Relaxed structures: MnHg3Se4

In MnHg3Se4, the spins of the Mn atoms were started parallel, alternating in sign from one plane of Mn to the next, or absent. The atoms, the lattice and the sizes of the moments relaxed in each state.

MnHg3Se4 (P-43m), spins ferromagnetic, relaxed in PBEsol (VASP):
{"group": "P-43m", "cell": {"a": 6.043}, "sites": [["Hg", "3c", 0, 0.5, 0.5], ["Mn", "1a", 0, 0, 0], ["Se", "4e", 0.2381, 0.2381, 0.2381]]}

MnHg3Se4 (P-43m), spins ferromagnetic, relaxed in LDA (Quantum ESPRESSO):
{"group": "P-43m", "cell": {"a": 5.962}, "sites": [["Hg", "3c", 0, 0.5, 0.5], ["Mn", "1a", 0, 0, 0], ["Se", "4e", 0.2367, 0.2367, 0.2367]]}

MnHg3Se4 (P-43m), spins ferromagnetic, relaxed in r2SCAN (VASP):
{"group": "P-43m", "cell": {"a": 6.108}, "sites": [["Hg", "3c", 0, 0.5, 0.5], ["Mn", "1a", 0, 0, 0], ["Se", "4e", 0.2403, 0.2403, 0.2403]]}

MnHg3Se4 (P-43m), spins ferromagnetic, relaxed in MS-PBEl (VASP):
{"group": "P-43m", "cell": {"a": 6.12}, "sites": [["Hg", "3c", 0, 0.5, 0.5], ["Mn", "1a", 0, 0, 0], ["Se", "4e", 0.2413, 0.2413, 0.2413]]}

MnHg3Se4 (started in P-43m), spins alternating (001) planes, relaxed in PBEsol (VASP):
{"group": "P-42m", "cell": {"a": 6.039, "c": 6.035}, "sites": [["Hg", "1d", 0.5, 0.5, 0], ["Hg", "2f", 0, 0.5, 0.5], ["Mn", "1a", 0, 0, 0], ["Se", "4n", 0.2369, 0.2369, 0.7632]]}

MnHg3Se4 (started in P-43m), spins alternating (001) planes, relaxed in r2SCAN (VASP):
{"group": "P-42m", "cell": {"a": 6.105, "c": 6.107}, "sites": [["Hg", "1d", 0.5, 0.5, 0], ["Hg", "2f", 0, 0.5, 0.5], ["Mn", "1a", 0, 0, 0], ["Se", "4n", 0.2399, 0.2399, 0.7602]]}

MnHg3Se4 (started in P-43m), spins alternating (110) planes, relaxed in PBEsol (VASP):
{"group": "P-42m", "cell": {"a": 6.044, "c": 6.024}, "sites": [["Hg", "1d", 0.5, 0.5, 0], ["Hg", "2f", 0, 0.5, 0.5], ["Mn", "1a", 0, 0, 0], ["Se", "4n", 0.2369, 0.2369, 0.7633]]}

MnHg3Se4 (P-43m), spins alternating (110) planes, relaxed in r2SCAN (VASP):
{"group": "P-43m", "cell": {"a": 6.105}, "sites": [["Hg", "3c", 0, 0.5, 0.5], ["Mn", "1a", 0, 0, 0], ["Se", "4e", 0.2398, 0.2398, 0.2398]]}

MnHg3Se4 (P-43m), spins alternating (111) planes, relaxed in PBEsol (VASP):
{"group": "P-43m", "cell": {"a": 6.043}, "sites": [["Hg", "3c", 0, 0.5, 0.5], ["Mn", "1a", 0, 0, 0], ["Se", "4e", 0.2376, 0.2376, 0.2376]]}

MnHg3Se4 (P-43m), spins alternating (111) planes, relaxed in r2SCAN (VASP):
{"group": "P-43m", "cell": {"a": 6.108}, "sites": [["Hg", "3c", 0, 0.5, 0.5], ["Mn", "1a", 0, 0, 0], ["Se", "4e", 0.2402, 0.2402, 0.2402]]}

MnHg3Se4 (P-43m), no spin, relaxed in PBEsol (VASP):
{"group": "P-43m", "cell": {"a": 5.997}, "sites": [["Hg", "3c", 0, 0.5, 0.5], ["Mn", "1a", 0, 0, 0], ["Se", "4e", 0.2141, 0.2141, 0.2141]]}

MnHg3Se4 (P-43m), no spin, relaxed in LDA (Quantum ESPRESSO):
{"group": "P-43m", "cell": {"a": 5.915}, "sites": [["Hg", "3c", 0, 0.5, 0.5], ["Mn", "1a", 0, 0, 0], ["Se", "4e", 0.2153, 0.2153, 0.2153]]}

MnHg3Se4 (P-43m), no spin, relaxed in r2SCAN (VASP):
{"group": "P-43m", "cell": {"a": 6.047}, "sites": [["Hg", "3c", 0, 0.5, 0.5], ["Mn", "1a", 0, 0, 0], ["Se", "4e", 0.2148, 0.2148, 0.2148]]}

MnHg3Se4 (P-43m), no spin, relaxed in MS-PBEl (VASP):
{"group": "P-43m", "cell": {"a": 6.054}, "sites": [["Hg", "3c", 0, 0.5, 0.5], ["Mn", "1a", 0, 0, 0], ["Se", "4e", 0.2212, 0.2212, 0.2212]]}
